Relaxed structures from a DFT study of Ge on B's site beside an adatom of H in free-standing monolayer h-BN

They can include metastable forms and reference structures, such as a clean host or a free molecule. Learned potentials proposed many of the starting structures, and made any amorphous part.

A slab (B80GeHN81, charge -1, net moment 1 μB), relaxed in rev-vdW-DF2:
163
Lattice="22.5838 0 0 -11.2919 19.5581 0 0 0 16" pbc="T T F"
N -9.964 18.791 6.764
H -10.848 19.302 6.764
B 2.507 -0.001 7.03
B -10.038 17.388 7.033
B 7.526 -0.001 7.126
B 10.038 -0.001 7.145
N 5.013 1.448 7.128
N 7.526 1.448 7.131
B 6.263 2.17 7.132
B 8.779 2.171 7.145
N 6.271 3.621 7.139
N 8.782 3.621 7.148
B 7.523 4.344 7.138
N 2.508 5.799 7.139
N 5.016 5.794 7.123
N 7.527 5.795 7.131
B 3.76 6.518 7.115
B 6.269 6.517 7.117
B 8.781 6.519 7.139
N 1.253 7.971 7.112
N 3.763 7.97 7.091
N 6.272 7.968 7.101
N 8.782 7.969 7.128
B -0.001 8.691 7.12
B 2.507 8.692 7.09
B 5.017 8.692 7.089
B 7.527 8.693 7.11
B 10.037 8.695 7.141
N -2.509 10.142 7.128
N -0.001 10.142 7.097
N 2.508 10.142 7.077
N 5.018 10.142 7.08
N 7.528 10.142 7.104
N 10.037 10.143 7.135
B -6.272 10.866 7.147
B -3.763 10.865 7.131
B -1.255 10.865 7.106
B 1.254 10.866 7.083
B 3.763 10.866 7.076
B 6.273 10.868 7.092
B 8.783 10.871 7.121
B 11.292 10.871 7.143
B 13.801 10.87 7.149
N -6.272 12.313 7.13
N -3.763 12.314 7.115
N -1.254 12.314 7.096
N 1.254 12.315 7.08
N 3.763 12.315 7.079
N 6.272 12.315 7.097
N 8.782 12.317 7.13
N 11.292 12.317 7.145
N 13.801 12.316 7.136
B -7.527 13.041 7.13
B -5.018 13.039 7.118
B -2.509 13.039 7.104
B 0 13.039 7.09
B 2.509 13.04 7.085
B 5.018 13.041 7.095
B 7.527 13.043 7.122
B 12.545 13.049 7.138
N -7.524 14.485 7.12
N -5.016 14.486 7.107
N -2.508 14.487 7.101
N 0 14.487 7.097
N 2.508 14.488 7.101
N 5.016 14.488 7.119
N 7.524 14.487 7.147
N 12.545 14.493 7.134
B -8.782 15.216 7.119
B -6.273 15.213 7.104
B -3.763 15.212 7.104
B -1.254 15.212 7.104
B 1.255 15.213 7.108
B 3.764 15.214 7.126
N -8.776 16.653 7.074
N -6.269 16.658 7.086
N -3.761 16.659 7.106
N -1.253 16.66 7.115
N 1.255 16.661 7.13
B -7.53 17.386 7.068
B -5.019 17.385 7.103
B -2.509 17.385 7.117
B 0.001 17.385 7.132
N -7.518 18.832 7.072
N -5.014 18.832 7.116
N -2.507 18.833 7.128
B -6.276 19.556 7.115
B 12.549 0 7.184
N 2.494 1.442 7.246
N 10.038 1.449 7.157
N 12.549 1.449 7.204
B 3.742 2.162 7.188
B 11.294 2.172 7.183
B 13.808 2.171 7.247
N 3.76 3.62 7.19
N 11.293 3.622 7.187
B 2.501 4.344 7.195
B 5.009 4.34 7.15
B 10.037 4.345 7.165
B 12.55 4.344 7.214
N -0.001 5.8 7.216
N 10.037 5.795 7.159
N 12.548 5.795 7.203
B -3.76 6.516 7.248
B -1.255 6.517 7.213
B 1.251 6.518 7.152
B 11.293 6.519 7.174
B 13.804 6.518 7.214
B 16.316 6.515 7.246
N -3.764 7.968 7.193
N -1.255 7.97 7.156
N 11.292 7.969 7.161
N 13.802 7.968 7.189
N 16.312 7.967 7.204
B -5.017 8.691 7.183
B -2.509 8.691 7.158
B 12.548 8.694 7.167
B 15.058 8.692 7.184
N -5.018 10.14 7.152
N 12.547 10.142 7.152
N 15.056 10.141 7.159
B 10.038 13.05 7.157
N 10.037 14.492 7.198
B 6.273 15.216 7.16
B 8.78 15.22 7.204
B 11.291 15.237 7.194
N 3.762 16.661 7.163
N 6.268 16.659 7.224
B 2.511 17.386 7.162
B 5.02 17.386 7.22
N 0.001 18.834 7.152
N 2.51 18.834 7.196
B 15.061 -0.001 7.252
N 15.06 1.448 7.284
N 1.257 3.635 7.293
N 13.804 3.621 7.251
N 16.314 3.62 7.339
B -0.001 4.345 7.318
B 15.063 4.342 7.281
N -2.509 5.797 7.268
N 15.058 5.794 7.251
N 17.568 5.792 7.282
N 8.772 16.652 7.301
N 11.29 16.678 7.251
B 7.528 17.387 7.325
N 5.017 18.833 7.274
N 17.571 1.447 7.43
B 16.323 2.168 7.353
N -1.255 3.631 7.423
N 18.825 3.618 7.427
B -2.503 4.342 7.372
B 17.576 4.338 7.351
N 7.52 18.83 7.429
B 6.28 19.555 7.377
B 1.24 2.18 7.499
B 18.844 2.159 7.523
B 10.025 17.395 7.504
N 20.082 1.445 7.704
B -1.225 2.187 7.704
B 8.786 19.527 7.707
N 0.036 1.557 7.921
N 9.962 18.749 7.924
Ge 22.502 0.05 9.236
